Relaxed structures from a DFT study of the ligand transfer O* + SOCl2 → O-SOCl* + Cl*, which hands Cl to a top Y atom (originally bonded to 5 O) on bare bixbyite Y2O3(111)

They can include metastable forms and reference structures, such as a clean host or a free molecule. Learned potentials proposed many of the starting structures, and made any amorphous part.

A slab (Cl2O73SY48), relaxed in r2SCAN+rVV10 with the first 40 atoms held:
124
Lattice="14.9658 0 0 -7.4829 12.9608 0 0 0 25" pbc="T T F"
O -0.028 6.558 6
O -1.793 9.699 6
O 1.81 9.658 6.001
O 3.585 6.307 6.317
O -3.818 6.697 6.316
O 0.222 12.912 6.317
O 9.199 3.11 6.449
O 7.665 6.412 6.45
O 10.955 0.029 6.457
O 5.573 3.434 6.451
O 2.027 3.454 6.459
O 9.457 9.473 6.458
Y -0.003 8.639 6.75
Y 7.278 2.026 6.811
Y 9.565 5.29 6.811
Y 5.596 5.64 6.811
Y -1.866 5.791 6.893
Y 3.394 8.45 6.894
Y -1.538 11.675 6.894
Y 11.103 2.109 7.04
Y 3.754 2.286 7.041
Y 1.62 5.534 7.039
Y 7.582 8.562 7.041
Y -3.504 8.785 7.039
Y 1.873 11.597 7.039
Y 0.318 2.337 7.259
Y -5.621 11.512 7.259
Y 5.294 12.068 7.259
O 1.976 0.774 7.368
O 13.301 1.325 7.368
O 7.161 10.857 7.368
O 5.379 0.816 7.641
O 11.563 4.25 7.64
O 5.496 7.889 7.642
O -0.355 4.382 7.806
O 3.86 10.463 7.806
O -3.515 11.071 7.805
O -1.696 7.598 8.076
O 1.743 7.694 8.076
O -0.058 10.624 8.076
O 7.55 2.282 8.981
O 5.662 5.268 8.994
O 9.189 5.391 8.981
O 10.998 1.905 9.219
O 3.636 2.5 9.221
O 7.796 8.551 9.221
O -4.053 8.649 9.338
O 0.289 2.107 9.43
O 2.031 5.124 9.368
O -5.808 11.655 9.434
O 2.025 12.132 9.361
O 5.513 12.152 9.445
Y 2.136 0.877 9.819
Y 5.578 1.333 9.807
Y 13.133 1.412 9.831
Y 11.024 4.183 9.833
Y 5.826 7.46 9.821
Y 7.189 10.662 9.873
Y 0.014 4.311 10.008
Y 7.48 4.301 10.022
Y -3.739 10.791 10.014
Y 3.736 10.81 10.015
Y 9.115 1.177 10.23
Y 1.809 7.242 10.171
Y 9.403 7.298 10.182
Y -2.133 7.76 10.209
Y 0.266 10.923 10.213
Y 3.965 4.481 10.265
O -0.271 6.504 10.559
O 1.96 9.457 10.607
O -1.711 9.959 10.63
O -3.446 12.948 10.647
O -1.995 3.514 10.681
O 5.44 9.463 10.686
O 7.147 0.066 10.824
O 11.324 6.177 10.842
O 3.927 6.738 10.856
O 5.759 3.221 11.1
O 9.281 3.369 11.061
O 7.321 6.308 11.126
O 1.684 1.063 11.943
O 13.216 0.949 11.957
O 7.561 10.935 12.002
O 0.413 4.258 12.222
O -4.014 10.55 12.196
O 3.623 11.154 12.228
O 9.521 7.837 12.305
O 9.478 0.753 12.395
O 3.544 4.41 12.519
O -1.892 7.83 12.513
Y -0.337 6.295 12.749
O 1.622 7.362 12.668
O 0.285 10.732 12.703
Y 2.173 9.606 12.776
Y -1.961 10.042 12.877
Y -4.004 12.778 12.943
Y 7.391 0.037 12.996
Y -1.628 3.11 12.989
Y 3.597 6.602 13.025
Y 5.641 10.003 12.998
Y 11.576 0.196 13.149
Y -3.706 6.497 13.097
Y 1.852 2.838 13.165
Y 9.39 3.014 13.224
Y 7.869 6.714 13.176
Y 5.371 3.176 13.273
Y 9.108 9.91 13.295
Y 7.485 12.948 13.269
O -2.034 5.196 13.544
O 4.007 8.621 13.543
O -1.995 12.145 13.525
O 7.318 2.21 13.591
O 9.436 5.239 13.586
O 3.812 1.875 13.682
O 11.389 2.339 13.718
O 7.269 8.677 13.789
O 0.027 2.085 14.025
O -5.696 11.944 14.038
O 5.672 11.939 14.032
O 5.871 5.572 14.158
Cl -3.739 8.726 14.901
O 3.898 6.092 15.443
S 5.329 5.793 15.581
Cl 5.33 3.707 16.229
